Relaxed structures from a DFT study of Al on Si's site next to interstitial O in Si (Fd-3m)

They can include metastable forms, forms that only their symmetry keeps from distorting, and reference structures, such as a clean host or a free molecule. Many lattices were held, and may come from another functional. Learned potentials proposed many of the starting structures, and made any amorphous part.

A supercell with the defect (1 Al, 1 O and 215 Si atoms, charge -1), relaxed in r2SCAN:
217
Lattice="16.3327 0 0 0 0 16.3327 0 -16.3327 0" pbc="T T T"
Si 0.68 -15.652 0.681
Si 6.127 -15.651 0.69
Si 11.566 -15.651 0.689
Si 3.4 -12.932 0.679
Si 8.846 -12.93 0.683
Si 14.288 -12.928 0.689
Si 0.682 -10.207 0.685
Si 6.124 -10.21 0.678
Si 11.568 -10.208 0.683
Si 3.407 -7.494 0.668
Si 8.849 -7.486 0.678
Si 14.29 -7.489 0.689
Si 0.682 -4.768 0.678
Si 6.132 -4.769 0.668
Si 11.57 -4.762 0.678
Si 3.406 -2.044 0.679
Si 8.841 -2.044 0.689
Si 14.291 -2.041 0.681
Si 4.759 -14.29 2.043
Si 10.208 -14.288 2.047
Si 15.652 -14.293 2.045
Si 2.04 -11.575 2.042
Si 7.484 -11.569 2.042
Si 12.928 -11.569 2.047
Si 4.764 -8.851 2.038
Si 15.649 -8.863 2.029
Si 10.209 -8.846 2.042
Si 2.047 -6.138 2.026
Si 7.49 -6.126 2.038
Si 12.929 -6.12 2.042
Si 4.777 -3.408 2.026
Si 10.213 -3.402 2.042
Si 15.654 -3.405 2.039
Si 2.044 -0.682 2.039
Si 7.498 -0.677 2.035
Si 12.933 -0.68 2.045
Si 3.399 -15.653 3.404
Si 8.846 -15.652 3.403
Si 14.296 -15.657 3.411
Si 0.68 -12.934 3.408
Si 6.122 -12.933 3.403
Si 11.571 -12.933 3.409
Si 3.405 -10.217 3.4
Si 8.849 -10.211 3.403
Si 14.291 -10.207 3.403
Si 0.688 -7.522 3.368
Si 6.13 -7.492 3.398
Si 11.57 -7.484 3.403
Si 3.419 -4.781 3.376
Si 8.855 -4.767 3.4
Si 14.29 -4.762 3.403
Si 0.685 -2.047 3.4
Si 6.155 -2.049 3.373
Si 11.573 -2.043 3.408
Si 15.651 -6.182 4.703
Si 2.063 -3.424 4.729
Si 4.813 -0.681 4.711
Si 2.028 -14.303 4.78
Si 7.485 -14.29 4.764
Si 12.934 -14.295 4.771
Si 4.761 -11.576 4.765
Si 10.21 -11.571 4.766
Si 15.648 -11.566 4.759
Si 2.044 -8.86 4.757
Si 7.489 -8.85 4.763
Si 12.929 -8.847 4.764
Si 4.772 -6.133 4.756
Si 10.215 -6.122 4.765
Si 7.498 -3.405 4.758
Si 12.943 -3.389 4.78
Si 10.206 -0.678 4.76
Si 15.662 -0.689 4.77
Si 0.711 -4.866 6.023
Si 3.494 -2.072 6.033
Si 6.126 -15.654 6.123
Si 11.571 -15.668 6.124
Si 3.398 -12.937 6.129
Si 8.848 -12.934 6.124
Si 14.305 -12.932 6.123
Si 0.681 -10.214 6.125
Si 6.128 -10.217 6.121
Si 11.572 -10.211 6.125
Si 3.417 -7.507 6.114
Si 8.855 -7.489 6.122
Si 14.292 -7.488 6.123
Si 6.144 -4.778 6.115
Si 11.576 -4.759 6.129
Si 8.853 -2.043 6.125
Si 0.683 -15.679 6.152
Si 14.319 -2.045 6.152
Si 15.7 -3.541 7.36
Si 2.171 -0.724 7.373
Si 4.759 -14.298 7.491
Si 10.21 -14.29 7.486
Si 15.63 -14.297 7.504
Si 2.035 -11.578 7.494
Si 7.487 -11.572 7.485
Si 12.929 -11.571 7.486
Si 4.771 -8.859 7.482
Si 15.652 -8.851 7.484
Si 10.211 -8.847 7.485
Si 2.057 -6.152 7.467
Si 7.498 -6.131 7.483
Si 12.939 -6.117 7.492
Si 4.789 -3.418 7.469
Si 10.218 -3.396 7.493
Si 7.49 -0.681 7.484
Si 12.938 -0.659 7.504
Si 0.893 -2.263 8.563
Si 3.397 -15.672 8.843
Si 8.847 -15.651 8.848
Si 14.124 -15.485 8.85
Si 6.124 -12.931 8.845
Si 3.402 -10.212 8.846
Si 8.817 -10.178 8.844
Si 14.288 -10.209 8.848
Si 0.683 -7.49 8.842
Si 6.127 -7.489 8.84
Si 11.57 -7.484 8.845
Si 3.434 -4.798 8.827
Si 8.851 -4.764 8.846
Si 14.314 -4.755 8.842
Si 6.128 -2.045 8.843
Si 0.672 -12.941 8.855
Si 11.492 -12.856 8.852
Si 11.58 -2.034 8.856
O 16.161 -1.257 9.188
Si 2.044 -14.292 10.218
Si 7.484 -14.29 10.208
Si 12.817 -14.179 10.221
Si 4.771 -11.563 10.209
Si 15.647 -11.571 10.211
Si 10.156 -11.517 10.215
Si 2.042 -8.849 10.206
Si 7.472 -8.832 10.209
Si 12.929 -8.845 10.208
Si 4.778 -6.139 10.2
Si 10.204 -6.131 10.209
Si 15.657 -6.127 10.204
Si 2.088 -3.448 10.189
Si 7.489 -3.403 10.206
Si 12.935 -3.399 10.22
Si 4.767 -0.684 10.205
Si 10.21 -0.675 10.211
Al 15.387 -0.421 10.441
Si 6.124 -15.654 11.569
Si 11.552 -15.637 11.583
Si 3.413 -12.928 11.555
Si 8.834 -12.92 11.574
Si 14.274 -12.914 11.581
Si 0.678 -10.21 11.569
Si 6.123 -10.2 11.568
Si 11.559 -10.196 11.573
Si 3.398 -7.482 11.566
Si 8.84 -7.484 11.567
Si 14.293 -7.485 11.568
Si 0.673 -4.752 11.561
Si 6.121 -4.76 11.566
Si 11.569 -4.772 11.555
Si 3.393 -2.035 11.562
Si 8.848 -2.04 11.569
Si 0.722 -15.558 11.679
Si 14.187 -2.076 11.691
Si 4.761 -14.292 12.929
Si 10.192 -14.283 12.939
Si 2.04 -11.575 12.926
Si 7.477 -11.563 12.934
Si 12.923 -11.553 12.939
Si 4.759 -8.844 12.927
Si 10.203 -8.838 12.933
Si 15.652 -8.846 12.931
Si 2.032 -6.115 12.924
Si 7.483 -6.12 12.927
Si 12.932 -6.121 12.928
Si 4.757 -3.394 12.924
Si 10.214 -3.401 12.926
Si 15.635 -3.408 12.949
Si 2.052 -0.666 12.949
Si 7.486 -0.68 12.931
Si 15.649 -14.238 12.98
Si 12.867 -0.678 12.991
Si 3.418 -15.66 14.306
Si 8.835 -15.648 14.302
Si 14.281 -15.645 14.299
Si 0.669 -12.894 14.326
Si 6.118 -12.929 14.292
Si 11.565 -12.927 14.295
Si 3.4 -10.211 14.284
Si 8.845 -10.206 14.292
Si 14.286 -10.197 14.3
Si 0.679 -7.485 14.291
Si 6.124 -7.486 14.286
Si 11.568 -7.48 14.29
Si 3.399 -4.761 14.287
Si 8.849 -4.762 14.284
Si 14.298 -4.778 14.305
Si 0.677 -2.039 14.29
Si 6.124 -2.041 14.291
Si 11.525 -2.032 14.332
Si 2.039 -14.29 15.65
Si 2.041 -8.851 15.646
Si 4.764 -6.125 15.644
Si 10.208 -6.12 15.649
Si 2.039 -3.399 15.65
Si 7.49 -3.402 15.646
Si 7.478 -14.286 15.657
Si 12.926 -14.287 15.66
Si 4.759 -11.568 15.65
Si 10.205 -11.566 15.655
Si 15.646 -11.547 15.674
Si 7.484 -8.845 15.651
Si 12.926 -8.839 15.656
Si 15.649 -6.137 15.664
Si 12.928 -3.4 15.65
Si 4.777 -0.678 15.664
Si 10.181 -0.675 15.68
Si 15.649 -0.677 15.651

A supercell with the defect (1 O and 216 Si atoms), relaxed in r2SCAN:
217
Lattice="16.3327 0 0 0 0 16.3327 0 -16.3327 0" pbc="T T T"
Si 0.679 -15.651 0.682
Si 6.119 -15.654 0.681
Si 11.556 -15.648 0.697
Si 3.402 -12.934 0.679
Si 8.843 -12.929 0.684
Si 14.286 -12.918 0.697
Si 0.683 -10.196 0.692
Si 6.124 -10.21 0.679
Si 11.568 -10.205 0.684
Si 3.407 -7.491 0.671
Si 8.849 -7.486 0.679
Si 14.292 -7.48 0.682
Si 0.681 -4.764 0.677
Si 6.129 -4.768 0.671
Si 11.573 -4.763 0.679
Si 3.403 -2.043 0.677
Si 8.839 -2.044 0.687
Si 14.289 -2.041 0.682
Si 4.762 -14.292 2.043
Si 15.651 -14.289 2.044
Si 2.041 -11.574 2.039
Si 7.484 -11.569 2.043
Si 4.765 -8.85 2.038
Si 10.208 -8.845 2.043
Si 15.65 -8.848 2.039
Si 2.046 -6.134 2.026
Si 7.489 -6.125 2.037
Si 12.932 -6.121 2.043
Si 4.773 -3.405 2.027
Si 10.213 -3.401 2.039
Si 15.653 -3.404 2.039
Si 2.043 -0.681 2.039
Si 7.491 -0.678 2.035
Si 12.929 -0.679 2.044
Si 10.201 -14.286 2.053
Si 12.925 -11.561 2.053
Si 3.403 -15.656 3.403
Si 8.844 -15.654 3.408
Si 14.292 -15.654 3.404
Si 0.681 -12.933 3.405
Si 6.125 -12.934 3.403
Si 11.568 -12.93 3.41
Si 3.408 -10.219 3.396
Si 8.849 -10.21 3.403
Si 14.292 -10.206 3.409
Si 0.689 -7.506 3.382
Si 6.131 -7.492 3.396
Si 11.573 -7.486 3.403
Si 3.418 -4.78 3.378
Si 8.858 -4.769 3.396
Si 14.294 -4.763 3.405
Si 0.685 -2.046 3.399
Si 6.149 -2.05 3.378
Si 11.571 -2.042 3.405
Si 15.658 -6.159 4.729
Si 2.062 -3.421 4.732
Si 4.805 -0.684 4.723
Si 2.037 -14.297 4.77
Si 7.484 -14.292 4.768
Si 12.933 -14.293 4.768
Si 4.764 -11.576 4.763
Si 10.208 -11.569 4.768
Si 15.652 -11.572 4.766
Si 2.046 -8.863 4.751
Si 7.489 -8.85 4.762
Si 12.932 -8.844 4.768
Si 4.773 -6.134 4.754
Si 10.216 -6.125 4.763
Si 7.502 -3.407 4.751
Si 12.936 -3.396 4.771
Si 10.211 -0.68 4.765
Si 15.657 -0.684 4.76
Si 3.479 -2.075 6.049
Si 0.685 -15.675 6.133
Si 6.122 -15.655 6.127
Si 11.577 -15.659 6.131
Si 3.4 -12.935 6.127
Si 8.849 -12.934 6.126
Si 14.299 -12.941 6.132
Si 0.681 -10.211 6.124
Si 6.131 -10.219 6.12
Si 11.573 -10.21 6.126
Si 3.418 -7.513 6.107
Si 8.858 -7.493 6.12
Si 14.294 -7.483 6.127
Si 0.713 -4.829 6.06
Si 6.152 -4.781 6.107
Si 11.573 -4.762 6.127
Si 8.849 -2.043 6.123
Si 14.31 -2.043 6.134
Si 15.683 -3.49 7.395
Si 2.14 -0.718 7.382
Si 4.751 -14.3 7.494
Si 10.21 -14.293 7.489
Si 15.653 -14.304 7.505
Si 2.04 -11.571 7.487
Si 7.487 -11.575 7.487
Si 12.933 -11.572 7.488
Si 4.775 -8.863 7.481
Si 10.214 -8.849 7.487
Si 15.654 -8.848 7.484
Si 2.063 -6.159 7.465
Si 7.503 -6.137 7.481
Si 12.938 -6.113 7.494
Si 4.799 -3.423 7.464
Si 10.21 -3.401 7.486
Si 7.488 -0.682 7.484
Si 12.94 -0.68 7.504
Si 0.937 -2.289 8.611
Si 3.386 -15.678 8.845
Si 8.845 -15.651 8.848
Si 6.12 -12.934 8.846
Si 3.403 -10.212 8.846
Si 8.845 -10.207 8.844
Si 14.29 -10.206 8.848
Si 0.685 -7.49 8.842
Si 6.156 -7.518 8.838
Si 11.572 -7.483 8.847
Si 3.495 -4.856 8.808
Si 8.85 -4.766 8.846
Si 14.311 -4.75 8.848
Si 6.128 -2.047 8.842
Si 14.203 -15.567 8.877
Si 0.675 -12.928 8.852
Si 11.536 -12.897 8.852
Si 11.565 -2.038 8.851
O 0.097 -1.375 9.638
Si 2.014 -14.304 10.212
Si 7.482 -14.29 10.208
Si 12.868 -14.228 10.24
Si 4.76 -11.572 10.209
Si 15.648 -11.565 10.213
Si 10.189 -11.549 10.216
Si 7.499 -8.86 10.21
Si 2.044 -8.849 10.207
Si 12.929 -8.844 10.208
Si 4.815 -6.174 10.206
Si 10.211 -6.122 10.209
Si 15.657 -6.127 10.202
Si 2.16 -3.523 10.159
Si 7.488 -3.404 10.206
Si 12.939 -3.379 10.213
Si 4.765 -0.686 10.202
Si 10.204 -0.676 10.212
Si 15.414 -0.436 10.465
Si 0.685 -4.749 11.54
Si 3.385 -2.046 11.539
Si 6.121 -15.654 11.567
Si 11.537 -15.634 11.589
Si 3.393 -12.941 11.561
Si 8.832 -12.92 11.573
Si 14.271 -12.896 11.59
Si 0.679 -10.206 11.571
Si 6.12 -10.207 11.569
Si 11.557 -10.192 11.574
Si 3.402 -7.485 11.567
Si 8.845 -7.481 11.569
Si 14.292 -7.483 11.567
Si 6.123 -4.763 11.567
Si 11.576 -4.758 11.565
Si 8.844 -2.041 11.57
Si 0.633 -15.533 11.685
Si 14.182 -2.002 11.671
Si 4.758 -14.294 12.927
Si 10.183 -14.275 12.945
Si 2.04 -11.57 12.929
Si 7.476 -11.564 12.934
Si 12.913 -11.542 12.946
Si 4.761 -8.845 12.93
Si 10.202 -8.836 12.935
Si 15.651 -8.843 12.93
Si 2.034 -6.113 12.92
Si 7.484 -6.121 12.93
Si 12.933 -6.12 12.927
Si 4.751 -3.393 12.919
Si 10.208 -3.399 12.93
Si 15.65 -3.376 12.912
Si 2.012 -0.677 12.912
Si 7.482 -0.68 12.93
Si 15.614 -14.2 13.02
Si 12.851 -0.646 13.009
Si 3.392 -15.662 14.278
Si 8.832 -15.649 14.301
Si 14.269 -15.632 14.327
Si 0.679 -12.881 14.341
Si 6.117 -12.931 14.291
Si 11.56 -12.921 14.3
Si 3.402 -10.21 14.288
Si 8.843 -10.205 14.292
Si 14.287 -10.192 14.302
Si 0.681 -7.482 14.287
Si 6.124 -7.485 14.288
Si 11.569 -7.479 14.291
Si 3.399 -4.761 14.285
Si 8.848 -4.763 14.289
Si 14.3 -4.755 14.278
Si 0.674 -2.036 14.292
Si 6.12 -2.043 14.287
Si 11.526 -2.039 14.335
Si 2.041 -8.847 15.647
Si 4.764 -6.124 15.645
Si 15.652 -6.121 15.647
Si 2.04 -3.4 15.648
Si 7.486 -3.401 15.647
Si 12.932 -3.4 15.65
Si 4.76 -0.679 15.647
Si 2.04 -14.292 15.65
Si 7.476 -14.287 15.657
Si 12.913 -14.274 15.679
Si 4.761 -11.569 15.652
Si 10.202 -11.562 15.658
Si 15.644 -11.537 15.683
Si 7.484 -8.845 15.652
Si 12.926 -8.836 15.658
Si 10.209 -6.121 15.652
Si 10.182 -0.672 15.678
Si 15.648 -0.675 15.656
